Relaxed structures from a DFT study of interstitial Ni inside the layer in free-standing monolayer 2H-MoS2

They can include metastable forms and reference structures, such as a clean host or a free molecule. Learned potentials proposed many of the starting structures, and made any amorphous part.

A slab (Mo36NiS72, charge -1, net moment 1 μB), relaxed in HSE06:
109
Lattice="18.902 0 0 -9.451 16.3696 0 0 0 19" pbc="T T F"
Ni 6.317 14.557 7.564
S 6.318 12.59 8.169
S 4.615 15.54 8.169
S 8.02 15.54 8.171
S 3.184 1.835 8.333
S 6.317 1.829 8.344
S 9.454 1.833 8.334
S 0.048 1.857 8.3
S 12.59 1.859 8.301
S 15.768 1.873 8.258
S -1.551 4.574 8.311
S 1.6 4.563 8.331
S 4.746 4.551 8.344
S 7.891 4.552 8.344
S 11.034 4.563 8.331
S 14.188 4.572 8.311
S -3.134 7.288 8.323
S 0.017 7.282 8.326
S 3.165 7.27 8.331
S 6.317 7.265 8.334
S 9.472 7.269 8.331
S 12.621 7.283 8.326
S -4.703 10.006 8.323
S -1.562 10.008 8.323
S 1.577 9.996 8.31
S 4.729 9.966 8.301
S 7.908 9.968 8.301
S 11.057 9.996 8.311
S -6.262 12.734 8.311
S -3.133 12.738 8.326
S -0.002 12.732 8.31
S 3.129 12.716 8.258
S 9.51 12.713 8.258
S -7.816 15.477 8.3
S -4.696 15.468 8.331
S -1.57 15.47 8.331
S 1.548 15.476 8.301
Mo 15.765 0.022 9.742
Mo 4.732 13.642 9.74
Mo 7.906 13.637 9.742
Mo 0.047 0.024 9.829
Mo 12.59 0.023 9.829
Mo -1.553 2.741 9.834
Mo 14.191 2.741 9.834
Mo 3.164 10.914 9.834
Mo 6.318 10.886 9.829
Mo 9.473 10.913 9.834
Mo -7.851 13.648 9.834
Mo 1.585 13.647 9.834
Mo 3.178 0.009 9.87
Mo 6.318 0.007 9.885
Mo 9.457 0.008 9.871
Mo 1.6 2.743 9.87
Mo 4.745 2.736 9.889
Mo 7.891 2.736 9.89
Mo 11.037 2.742 9.871
Mo -3.133 5.466 9.861
Mo 0.017 5.466 9.871
Mo 3.168 5.463 9.885
Mo 6.318 5.46 9.89
Mo 9.468 5.463 9.885
Mo 12.618 5.466 9.871
Mo -4.707 8.192 9.871
Mo -1.558 8.192 9.871
Mo 1.591 8.19 9.871
Mo 4.739 8.18 9.871
Mo 7.896 8.181 9.871
Mo 11.046 8.189 9.871
Mo -6.281 10.918 9.861
Mo -3.133 10.919 9.871
Mo 0.016 10.918 9.861
Mo -4.705 13.646 9.871
Mo -1.56 13.647 9.871
S 15.768 1.789 11.345
S 3.202 12.758 11.344
S 6.316 12.76 11.289
S 9.437 12.756 11.345
S 4.761 15.454 11.289
S 7.875 15.456 11.288
S 0.009 1.821 11.39
S 3.164 1.823 11.425
S 6.317 1.823 11.436
S 9.473 1.821 11.425
S 12.629 1.823 11.391
S -1.562 4.541 11.402
S 14.199 4.539 11.402
S 1.585 4.555 11.423
S 4.741 4.554 11.436
S 7.896 4.555 11.436
S 11.048 4.555 11.424
S -3.133 7.279 11.414
S 0.016 7.282 11.418
S 3.165 7.287 11.424
S 6.317 7.288 11.425
S 9.472 7.286 11.424
S 12.622 7.284 11.418
S -4.711 10.011 11.414
S -1.553 10.013 11.414
S 1.601 10.022 11.402
S 4.741 10.018 11.39
S 7.896 10.02 11.391
S 11.034 10.022 11.402
S -6.296 12.741 11.401
S -3.133 12.737 11.418
S 0.032 12.739 11.402
S -7.867 15.461 11.39
S -4.711 15.46 11.423
S -1.555 15.462 11.424
S 1.599 15.461 11.391

A slab (Mo36NiS72, charge -2, net moment 2 μB), relaxed in r2SCAN+rVV10:
109
Lattice="19.0338 0 0 -9.5169 16.4837 0 0 0 19" pbc="T T F"
Ni 17.449 0.916 7.601
S 0.136 1.909 8.102
S 15.728 1.909 8.101
S 7.932 15.413 8.101
S 3.221 1.839 8.25
S 12.643 1.839 8.249
S -1.585 4.626 8.207
S 1.618 4.616 8.25
S 14.246 4.616 8.249
S 6.329 12.776 8.249
S 9.535 12.776 8.249
S -7.889 15.545 8.207
S 4.719 15.544 8.207
S 6.359 1.834 8.282
S 9.505 1.834 8.282
S 4.775 4.588 8.283
S 7.932 4.582 8.295
S 11.089 4.588 8.283
S -3.177 7.347 8.261
S 0.006 7.347 8.261
S 3.182 7.336 8.282
S 6.349 7.324 8.295
S 9.515 7.324 8.295
S 12.681 7.336 8.282
S -4.756 10.074 8.277
S -1.585 10.08 8.274
S 1.586 10.074 8.277
S 4.755 10.061 8.282
S 7.932 10.055 8.283
S 11.108 10.061 8.282
S -6.328 12.806 8.261
S -3.166 12.817 8.274
S -0.004 12.817 8.274
S 3.158 12.806 8.261
S -4.736 15.562 8.261
S -1.585 15.566 8.277
S 1.567 15.562 8.261
Mo -1.585 2.768 9.699
Mo -9.498 16.473 9.698
Mo 6.328 16.473 9.698
Mo 3.181 -0.001 9.79
Mo 12.683 -0.001 9.79
Mo 7.932 2.748 9.842
Mo 1.618 2.765 9.781
Mo 4.771 2.75 9.827
Mo 11.093 2.75 9.826
Mo 14.246 2.765 9.781
Mo -3.174 5.502 9.79
Mo 0.004 5.502 9.79
Mo 3.182 5.503 9.827
Mo 6.348 5.496 9.847
Mo 9.516 5.496 9.847
Mo 12.682 5.503 9.826
Mo -4.757 8.245 9.828
Mo -1.585 8.245 9.818
Mo 1.587 8.245 9.828
Mo 4.761 8.241 9.842
Mo 7.932 8.239 9.847
Mo 11.103 8.241 9.842
Mo -6.34 10.988 9.828
Mo -3.171 10.989 9.828
Mo 0.001 10.989 9.828
Mo 3.17 10.988 9.828
Mo 6.343 10.978 9.826
Mo 9.521 10.978 9.826
Mo -7.924 13.73 9.79
Mo -4.755 13.735 9.818
Mo -1.585 13.736 9.828
Mo 1.585 13.735 9.818
Mo 4.755 13.73 9.79
Mo 7.932 13.701 9.781
Mo -3.168 16.482 9.828
Mo -0.001 16.482 9.828
S -0.016 1.822 11.246
S 15.88 1.821 11.246
S 7.932 15.588 11.245
S -1.585 4.547 11.31
S -7.957 15.584 11.31
S 4.787 15.584 11.31
S 3.165 1.826 11.351
S 6.343 1.826 11.386
S 9.521 1.826 11.386
S 12.699 1.826 11.351
S 1.578 4.574 11.351
S 4.755 4.576 11.388
S 7.932 4.577 11.399
S 11.109 4.576 11.388
S 14.286 4.574 11.351
S -3.166 7.313 11.365
S -0.004 7.313 11.365
S 3.167 7.327 11.386
S 6.344 7.327 11.399
S 9.52 7.327 11.399
S 12.696 7.327 11.386
S -4.755 10.075 11.381
S -1.585 10.07 11.378
S 1.585 10.075 11.381
S 4.756 10.078 11.386
S 7.932 10.079 11.388
S 11.107 10.079 11.386
S -6.352 12.832 11.365
S -3.174 12.822 11.378
S 0.004 12.822 11.378
S 3.182 12.832 11.364
S 6.345 12.831 11.351
S 9.518 12.831 11.351
S -4.771 15.57 11.365
S -1.585 15.566 11.381
S 1.601 15.57 11.364

A slab (Mo36NiS72, charge -2), relaxed in r2SCAN+rVV10:
109
Lattice="19.0338 0 0 -9.5169 16.4837 0 0 0 19" pbc="T T F"
Ni 17.448 0.915 7.599
S 0.136 1.909 8.101
S 15.731 1.91 8.103
S 7.934 15.414 8.103
S -1.584 4.626 8.207
S -7.888 15.545 8.208
S 4.72 15.545 8.209
S 3.221 1.84 8.251
S 6.36 1.834 8.283
S 9.506 1.835 8.283
S 12.644 1.84 8.251
S 1.619 4.616 8.251
S 4.776 4.588 8.285
S 7.933 4.583 8.297
S 11.089 4.588 8.285
S 14.248 4.616 8.251
S -3.176 7.348 8.263
S 0.007 7.348 8.263
S 3.183 7.337 8.283
S 6.35 7.325 8.297
S 9.516 7.325 8.297
S 12.682 7.337 8.284
S -4.755 10.075 8.279
S -1.584 10.08 8.276
S 1.587 10.075 8.279
S 4.757 10.061 8.284
S 7.933 10.056 8.285
S 11.109 10.061 8.284
S -6.327 12.806 8.263
S -3.165 12.818 8.276
S -0.003 12.818 8.276
S 3.159 12.806 8.263
S 6.33 12.776 8.251
S 9.536 12.777 8.251
S -4.736 15.563 8.263
S -1.584 15.567 8.279
S 1.567 15.563 8.263
Mo -1.584 2.768 9.699
Mo -9.498 16.474 9.699
Mo 6.33 16.474 9.7
Mo 3.182 -0.001 9.791
Mo 6.349 -0.002 9.83
Mo 9.516 -0.001 9.83
Mo 12.684 -0.001 9.792
Mo 7.933 2.749 9.844
Mo 1.618 2.765 9.782
Mo 4.772 2.751 9.828
Mo 11.094 2.751 9.828
Mo 14.247 2.765 9.782
Mo -3.172 5.502 9.791
Mo 0.005 5.502 9.791
Mo 3.182 5.503 9.828
Mo 6.349 5.496 9.848
Mo 9.517 5.496 9.848
Mo 12.683 5.503 9.828
Mo -4.756 8.246 9.83
Mo -1.584 8.246 9.82
Mo 1.588 8.246 9.83
Mo 4.761 8.242 9.844
Mo 7.933 8.24 9.849
Mo 11.104 8.242 9.844
Mo -6.34 10.988 9.83
Mo -3.17 10.99 9.831
Mo 0.002 10.99 9.831
Mo 3.172 10.988 9.83
Mo 6.344 10.978 9.829
Mo 9.522 10.978 9.828
Mo -7.924 13.732 9.792
Mo -4.754 13.736 9.82
Mo -1.584 13.737 9.831
Mo 1.586 13.736 9.82
Mo 4.755 13.731 9.792
Mo 7.933 13.702 9.782
S -0.016 1.822 11.247
S 15.881 1.822 11.247
S 7.933 15.589 11.248
S -1.584 4.546 11.311
S -7.957 15.585 11.311
S 4.789 15.585 11.312
S 3.165 1.827 11.352
S 6.344 1.826 11.388
S 9.522 1.827 11.388
S 12.7 1.827 11.353
S 1.579 4.574 11.352
S 4.755 4.576 11.389
S 7.933 4.577 11.401
S 11.11 4.576 11.389
S 14.287 4.574 11.352
S -3.165 7.313 11.367
S -0.003 7.313 11.367
S 3.168 7.327 11.388
S 6.345 7.327 11.401
S 9.521 7.328 11.401
S 12.697 7.327 11.389
S -4.754 10.075 11.384
S -1.584 10.07 11.38
S 1.587 10.075 11.384
S 4.758 10.079 11.389
S 7.933 10.08 11.39
S 11.108 10.079 11.389
S -6.351 12.833 11.367
S -3.173 12.823 11.38
S 0.005 12.823 11.38
S 3.183 12.832 11.367
S 6.347 12.831 11.353
S 9.52 12.832 11.352
S -4.771 15.571 11.366
S -1.584 15.567 11.383
S 1.602 15.57 11.367

A slab (Mo36NiS72, charge -2, net moment 2 μB), relaxed in r2SCAN+rVV10:
109
Lattice="19.0338 0 0 -9.5169 16.4837 0 0 0 19" pbc="T T F"
Ni 17.449 0.915 7.599
S 0.135 1.909 8.103
S 15.729 1.909 8.102
S 7.932 15.412 8.102
S -1.585 4.627 8.208
S -7.888 15.544 8.208
S 4.719 15.544 8.208
S 3.221 1.839 8.251
S 6.359 1.834 8.284
S 9.505 1.834 8.284
S 12.643 1.839 8.251
S 1.618 4.616 8.251
S 4.775 4.588 8.285
S 7.932 4.583 8.297
S 11.089 4.588 8.285
S 14.246 4.616 8.251
S -3.176 7.348 8.263
S 0.007 7.347 8.263
S 3.182 7.336 8.284
S 6.349 7.324 8.297
S 9.515 7.325 8.297
S 12.682 7.337 8.284
S -4.756 10.075 8.279
S -1.585 10.08 8.276
S 1.586 10.074 8.279
S 4.755 10.061 8.284
S 7.932 10.055 8.285
S 11.109 10.061 8.284
S -6.328 12.806 8.263
S -3.165 12.818 8.276
S -0.004 12.818 8.276
S 3.158 12.806 8.263
S 6.329 12.776 8.251
S 9.535 12.776 8.251
S -4.736 15.562 8.263
S -1.585 15.567 8.279
S 1.566 15.562 8.263
Mo -1.585 2.769 9.699
Mo -9.497 16.473 9.699
Mo 6.328 16.473 9.699
Mo 3.181 -0.001 9.791
Mo 12.683 -0.001 9.791
Mo 7.932 2.749 9.844
Mo 1.618 2.765 9.782
Mo 4.771 2.75 9.828
Mo 11.093 2.75 9.828
Mo 14.246 2.765 9.782
Mo -3.174 5.502 9.791
Mo 0.004 5.502 9.791
Mo 3.182 5.503 9.828
Mo 6.348 5.496 9.848
Mo 9.516 5.496 9.848
Mo 12.683 5.503 9.828
Mo -4.757 8.246 9.83
Mo -1.585 8.245 9.82
Mo 1.587 8.246 9.83
Mo 4.761 8.241 9.844
Mo 7.932 8.239 9.848
Mo 11.104 8.242 9.844
Mo -6.34 10.988 9.83
Mo -3.17 10.99 9.831
Mo 0.001 10.99 9.831
Mo 3.171 10.988 9.83
Mo 6.343 10.978 9.828
Mo 9.521 10.978 9.828
Mo -7.924 13.731 9.791
Mo -4.754 13.735 9.82
Mo -1.585 13.736 9.831
Mo 1.585 13.735 9.82
Mo 4.755 13.731 9.791
Mo 7.932 13.701 9.782
Mo -3.168 16.482 9.83
Mo -0.001 16.482 9.83
S -0.017 1.821 11.246
S 15.88 1.821 11.246
S 7.932 15.588 11.246
S -1.585 4.547 11.311
S -7.958 15.584 11.311
S 4.788 15.584 11.311
S 3.164 1.826 11.352
S 6.343 1.826 11.388
S 9.521 1.826 11.388
S 12.699 1.826 11.352
S 1.578 4.574 11.352
S 4.755 4.576 11.389
S 7.932 4.577 11.401
S 11.11 4.576 11.389
S 14.286 4.574 11.352
S -3.166 7.313 11.367
S -0.004 7.313 11.366
S 3.168 7.326 11.388
S 6.344 7.327 11.401
S 9.52 7.327 11.401
S 12.697 7.327 11.388
S -4.755 10.075 11.384
S -1.585 10.07 11.38
S 1.586 10.075 11.384
S 4.757 10.079 11.388
S 7.932 10.079 11.389
S 11.108 10.079 11.388
S -6.352 12.832 11.367
S -3.174 12.823 11.38
S 0.005 12.823 11.38
S 3.182 12.832 11.367
S 6.345 12.831 11.352
S 9.519 12.831 11.352
S -4.771 15.57 11.367
S -1.585 15.566 11.384
S 1.601 15.57 11.367

A slab (Mo36NiS72), relaxed in r2SCAN+rVV10:
109
Lattice="19.0338 0 0 -9.5169 16.4837 0 0 0 19" pbc="T T F"
Ni 0.003 0.001 7.457
S 3.181 1.835 8.414
S 6.352 1.831 8.426
S 9.518 1.831 8.43
S 12.685 1.831 8.426
S 15.855 1.836 8.414
S 0.001 1.894 8.361
S -1.591 4.592 8.423
S 1.592 4.592 8.422
S 4.762 4.583 8.425
S 7.932 4.579 8.429
S 11.103 4.579 8.429
S 14.273 4.584 8.426
S -3.173 7.33 8.429
S 0 7.33 8.429
S 3.173 7.33 8.429
S 6.344 7.326 8.429
S 9.517 7.325 8.428
S 12.69 7.326 8.429
S -4.755 10.071 8.429
S -1.585 10.074 8.43
S 1.585 10.074 8.43
S 4.755 10.071 8.429
S 7.927 10.068 8.425
S 11.106 10.069 8.425
S -6.336 12.809 8.422
S -3.168 12.818 8.429
S 0.001 12.819 8.431
S 3.169 12.819 8.429
S 6.336 12.809 8.422
S 9.517 12.812 8.413
S -7.875 15.536 8.361
S 7.878 15.537 8.36
S -4.743 15.566 8.423
S -1.581 15.566 8.43
S 1.583 15.566 8.43
S 4.745 15.566 8.423
Mo 0.001 0 9.981
Mo 3.184 0.005 9.969
Mo 6.35 -0.001 9.983
Mo 9.518 -0.001 9.987
Mo 12.686 -0.001 9.984
Mo 15.852 0.007 9.969
Mo 4.762 2.748 9.975
Mo 7.933 2.747 9.984
Mo 11.103 2.748 9.985
Mo 14.274 2.749 9.976
Mo 1.598 2.753 9.968
Mo 17.438 2.754 9.969
Mo -3.174 5.499 9.983
Mo 0.001 5.496 9.98
Mo 3.174 5.498 9.983
Mo 6.346 5.495 9.984
Mo 9.517 5.494 9.985
Mo 12.689 5.495 9.984
Mo -4.758 8.242 9.986
Mo -1.586 8.243 9.986
Mo 1.586 8.243 9.986
Mo 4.758 8.242 9.986
Mo 7.93 8.241 9.984
Mo 11.103 8.241 9.984
Mo -6.342 10.986 9.983
Mo -3.171 10.988 9.986
Mo 0 10.989 9.987
Mo 3.171 10.988 9.986
Mo 6.342 10.986 9.983
Mo 9.516 10.986 9.975
Mo -4.756 13.735 9.98
Mo -1.585 13.736 9.987
Mo 1.586 13.736 9.987
Mo 4.757 13.736 9.98
Mo 7.931 13.725 9.968
Mo 11.103 13.724 9.969
S 0.001 1.828 11.513
S 3.173 1.831 11.527
S 6.344 1.832 11.537
S 9.518 1.832 11.541
S 12.692 1.833 11.538
S 15.863 1.832 11.527
S -1.586 4.577 11.535
S 1.587 4.577 11.535
S 4.759 4.576 11.537
S 7.931 4.579 11.54
S 11.103 4.579 11.541
S 14.276 4.577 11.537
S -3.173 7.326 11.542
S 0 7.324 11.54
S 3.172 7.326 11.541
S 6.345 7.325 11.54
S 9.517 7.326 11.54
S 12.688 7.326 11.541
S -4.759 10.073 11.542
S -1.586 10.073 11.543
S 1.586 10.073 11.543
S 4.758 10.073 11.542
S 7.932 10.074 11.537
S 11.1 10.075 11.537
S -6.346 12.821 11.535
S -3.174 12.821 11.541
S 0 12.82 11.543
S 3.174 12.821 11.541
S 6.347 12.821 11.535
S 9.516 12.821 11.527
S -7.934 15.57 11.514
S -4.759 15.568 11.535
S -1.585 15.568 11.542
S 1.587 15.568 11.543
S 4.762 15.569 11.535
S 7.935 15.57 11.513

A slab (Mo36NiS72), relaxed in HSE06:
109
Lattice="18.902 0 0 -9.451 16.3696 0 0 0 19" pbc="T T F"
Ni 0.001 0 7.445
S 3.161 1.825 8.437
S 15.743 1.825 8.437
S 0.001 1.885 8.385
S -1.58 4.562 8.447
S 1.582 4.562 8.447
S -6.29 12.719 8.447
S 6.291 12.719 8.447
S 9.452 12.721 8.437
S -7.817 15.427 8.385
S 7.819 15.427 8.385
S -4.709 15.458 8.447
S 4.71 15.458 8.447
S 6.308 1.819 8.452
S 9.452 1.818 8.457
S 12.595 1.819 8.452
S 7.878 4.548 8.457
S 11.026 4.548 8.457
S 4.73 4.553 8.452
S 14.174 4.553 8.452
S -3.15 7.28 8.457
S 0.001 7.281 8.456
S 3.152 7.28 8.457
S 6.301 7.276 8.457
S 9.452 7.274 8.457
S 12.603 7.276 8.457
S -4.721 10.001 8.457
S -1.573 10.004 8.459
S 1.575 10.004 8.459
S 4.722 10.001 8.457
S 7.873 9.998 8.452
S 11.03 9.998 8.452
S -3.145 12.729 8.456
S 0.001 12.73 8.459
S 3.146 12.729 8.456
S -1.57 15.458 8.457
S 1.571 15.458 8.457
Mo 0.001 0 9.975
Mo 3.162 0.006 9.982
Mo 6.305 -0.001 10.001
Mo 9.452 0 10.006
Mo 12.598 -0.001 10.001
Mo 15.742 0.006 9.982
Mo 1.587 2.734 9.982
Mo 4.729 2.73 9.993
Mo 7.878 2.729 10.004
Mo 11.026 2.729 10.004
Mo 14.174 2.73 9.993
Mo 17.317 2.734 9.982
Mo -3.151 5.46 10.001
Mo 0.001 5.458 9.997
Mo 3.153 5.46 10.001
Mo 6.302 5.457 10.004
Mo 9.452 5.457 10.005
Mo 12.601 5.457 10.004
Mo -4.724 8.185 10.006
Mo -1.574 8.186 10.006
Mo 1.576 8.186 10.006
Mo 4.726 8.185 10.006
Mo 7.876 8.184 10.004
Mo 11.027 8.184 10.004
Mo -6.297 10.91 10.001
Mo -3.149 10.912 10.006
Mo 0.001 10.913 10.008
Mo 3.15 10.912 10.006
Mo 6.299 10.91 10.001
Mo 9.452 10.91 9.993
Mo -4.723 13.64 9.997
Mo -1.573 13.641 10.006
Mo 1.575 13.641 10.006
Mo 4.725 13.64 9.997
Mo 7.877 13.629 9.982
Mo 11.027 13.629 9.982
S 0.001 1.808 11.512
S 3.149 1.818 11.534
S 6.298 1.82 11.548
S 12.605 1.82 11.548
S 15.754 1.818 11.534
S -1.574 4.543 11.543
S 1.576 4.543 11.543
S 4.725 4.544 11.547
S 14.178 4.544 11.547
S 7.879 10.006 11.548
S 11.025 10.006 11.547
S -6.303 12.734 11.543
S 6.305 12.734 11.543
S 9.452 12.734 11.534
S -7.884 15.465 11.512
S -4.729 15.462 11.543
S 4.73 15.462 11.543
S 7.886 15.465 11.512
S 9.452 1.82 11.553
S 7.876 4.547 11.552
S 11.027 4.547 11.552
S -3.15 7.275 11.553
S 0.001 7.272 11.551
S 3.151 7.275 11.553
S 6.302 7.275 11.553
S 9.452 7.276 11.552
S 12.602 7.275 11.553
S -4.725 10.004 11.553
S -1.575 10.003 11.555
S 1.576 10.003 11.555
S 4.727 10.004 11.553
S -3.152 12.734 11.551
S 0.001 12.732 11.555
S 3.154 12.734 11.551
S -1.575 15.461 11.553
S 1.577 15.461 11.553

A slab (Mo36NiS72, charge +2), relaxed in HSE06:
109
Lattice="18.902 0 0 -9.451 16.3696 0 0 0 19" pbc="T T F"
S 15.592 2.041 7.83
S 8.285 15.203 7.777
S 3.161 1.806 7.95
S 6.275 1.823 7.948
S 9.38 1.846 7.947
S 4.706 4.549 7.946
S 7.834 4.563 7.948
S 10.965 4.6 7.944
S 14.101 4.674 7.926
S -3.133 7.279 7.945
S 0.013 7.263 7.949
S 3.15 7.268 7.95
S 6.284 7.276 7.947
S 9.433 7.282 7.946
S 12.6 7.306 7.94
S 11.091 9.946 7.938
S -4.673 9.982 7.943
S -1.537 9.99 7.949
S 4.74 10.006 7.949
S 9.622 12.562 7.923
S -6.204 12.676 7.941
S -3.1 12.707 7.945
S 0.025 12.725 7.948
S -7.695 15.396 7.948
S -4.658 15.43 7.937
S -1.594 15.451 7.941
S 1.46 15.465 7.926
S 4.522 15.539 7.931
S -0.006 1.771 7.968
S 12.471 1.894 7.961
S -1.59 4.525 7.977
S 1.566 4.525 7.952
S 1.604 10.006 7.952
S 7.889 9.976 7.95
S 6.365 12.728 7.965
S 3.19 12.762 7.971
Mo 9.385 0.012 9.5
Mo 12.396 0.035 9.5
Mo 15.197 0.51 9.499
Mo 1.568 2.697 9.5
Mo 4.71 2.733 9.5
Mo 7.825 2.747 9.5
Mo 17.267 2.67 9.5
Mo 10.93 2.789 9.5
Mo 14.053 2.914 9.5
Mo 0 5.445 9.5
Mo 3.138 5.446 9.5
Mo 6.27 5.464 9.5
Mo 9.405 5.481 9.5
Mo 12.546 5.523 9.5
Mo 15.718 5.478 9.5
Mo -4.705 8.182 9.5
Mo -1.554 8.174 9.5
Mo 1.586 8.18 9.5
Mo 4.721 8.187 9.5
Mo 7.864 8.176 9.5
Mo 11.035 8.17 9.5
Mo 9.529 10.815 9.5
Mo -6.238 10.869 9.5
Mo -3.107 10.894 9.5
Mo 0.03 10.909 9.5
Mo 3.179 10.925 9.5
Mo 6.321 10.903 9.5
Mo 8.103 13.425 9.5
Mo -7.759 13.555 9.5
Mo -4.66 13.612 9.5
Mo -1.552 13.633 9.5
Mo 1.572 13.662 9.5
Mo 4.759 13.708 9.5
Ni 7.289 15.64 9.5
Mo -9.255 16.28 9.5
Mo -6.197 16.344 9.5
Mo -3.14 16.364 9.5
S -0.007 1.772 11.032
S 12.471 1.894 11.038
S -1.59 4.525 11.023
S 1.566 4.525 11.048
S 1.604 10.006 11.048
S 6.365 12.728 11.035
S 3.19 12.763 11.029
S 3.161 1.806 11.05
S 6.275 1.823 11.052
S 9.38 1.846 11.052
S 4.706 4.549 11.054
S 7.834 4.563 11.052
S 10.965 4.6 11.055
S 14.102 4.674 11.073
S -3.133 7.279 11.054
S 0.013 7.263 11.051
S 3.15 7.268 11.05
S 6.284 7.276 11.053
S 9.433 7.282 11.054
S 12.6 7.306 11.06
S 11.091 9.946 11.062
S -4.673 9.982 11.058
S -1.537 9.99 11.051
S 4.74 10.006 11.051
S 7.889 9.976 11.05
S 9.622 12.562 11.077
S -6.204 12.676 11.059
S -3.1 12.707 11.056
S 0.025 12.725 11.051
S -7.695 15.396 11.052
S -4.658 15.43 11.063
S -1.594 15.451 11.059
S 1.46 15.466 11.073
S 4.523 15.539 11.068
S 15.592 2.041 11.168
S 8.284 15.203 11.223

A slab (Mo36NiS72, charge +1, net moment 1 μB), relaxed in HSE06:
109
Lattice="18.902 0 0 -9.451 16.3696 0 0 0 19" pbc="T T F"
S 8.309 15.21 7.768
S 6.279 1.827 7.949
S 9.381 1.845 7.948
S 15.594 2.013 7.891
S 4.708 4.555 7.949
S 10.968 4.595 7.948
S 14.109 4.66 7.928
S -3.134 7.273 7.948
S 6.285 7.286 7.95
S 9.433 7.29 7.95
S 12.6 7.299 7.942
S -4.675 9.977 7.945
S 11.091 9.951 7.94
S 9.617 12.579 7.937
S -6.2 12.673 7.942
S -3.103 12.701 7.945
S 0.01 12.718 7.948
S -7.66 15.393 7.936
S -4.647 15.43 7.939
S -1.597 15.448 7.942
S 1.443 15.461 7.928
S 4.479 15.499 7.892
S -0.002 1.76 7.974
S 3.163 1.813 7.953
S 12.479 1.889 7.966
S -1.588 4.526 7.972
S 1.568 4.527 7.953
S 7.837 4.569 7.95
S 0.011 7.259 7.952
S 3.151 7.275 7.953
S -1.543 9.985 7.95
S 1.595 10.002 7.953
S 4.739 10.019 7.954
S 7.887 9.996 7.954
S 3.162 12.753 7.972
S 6.35 12.763 7.974
Mo 9.376 0.012 9.501
Mo 12.387 0.018 9.501
Mo 15.129 0.359 9.501
Mo 1.571 2.705 9.501
Mo 4.715 2.736 9.501
Mo 17.267 2.697 9.501
Mo 7.829 2.751 9.501
Mo 10.93 2.783 9.501
Mo 14.053 2.904 9.501
Mo -0.001 5.439 9.501
Mo 3.139 5.453 9.501
Mo 6.273 5.472 9.501
Mo 9.408 5.486 9.501
Mo 12.553 5.515 9.501
Mo 15.724 5.472 9.501
Mo -4.707 8.177 9.501
Mo -1.557 8.171 9.502
Mo 1.583 8.18 9.502
Mo 4.722 8.196 9.501
Mo 7.864 8.189 9.501
Mo 11.037 8.173 9.501
Mo 9.531 10.823 9.501
Mo -6.238 10.868 9.501
Mo -3.11 10.89 9.501
Mo 0.021 10.904 9.502
Mo 3.165 10.922 9.502
Mo 6.318 10.928 9.501
Mo 8.091 13.465 9.501
Mo -7.744 13.565 9.501
Mo -4.656 13.609 9.501
Mo -1.559 13.628 9.501
Mo 1.547 13.657 9.501
Mo 4.723 13.708 9.501
Ni 7.386 15.743 9.499
Mo -9.191 16.27 9.5
Mo -6.183 16.344 9.501
Mo -3.135 16.366 9.501
S -0.002 1.76 11.028
S 3.163 1.813 11.048
S 12.479 1.889 11.036
S -1.588 4.526 11.03
S 1.569 4.526 11.049
S 4.739 10.019 11.05
S 7.887 9.995 11.049
S 3.162 12.754 11.03
S 6.351 12.763 11.028
S 6.279 1.827 11.052
S 9.38 1.845 11.053
S 15.594 2.012 11.11
S 4.708 4.554 11.052
S 7.837 4.569 11.052
S 10.968 4.595 11.054
S 14.109 4.66 11.074
S -3.134 7.273 11.055
S 0.011 7.258 11.051
S 3.151 7.275 11.05
S 6.285 7.286 11.052
S 9.433 7.289 11.053
S 12.6 7.299 11.06
S -4.676 9.977 11.058
S -1.543 9.985 11.053
S 1.595 10.002 11.051
S 11.091 9.951 11.063
S 9.617 12.579 11.066
S -6.2 12.674 11.06
S -3.103 12.701 11.058
S 0.01 12.718 11.055
S -7.661 15.393 11.065
S -4.647 15.43 11.063
S -1.597 15.449 11.06
S 1.443 15.462 11.074
S 4.479 15.5 11.11
S 8.307 15.211 11.232
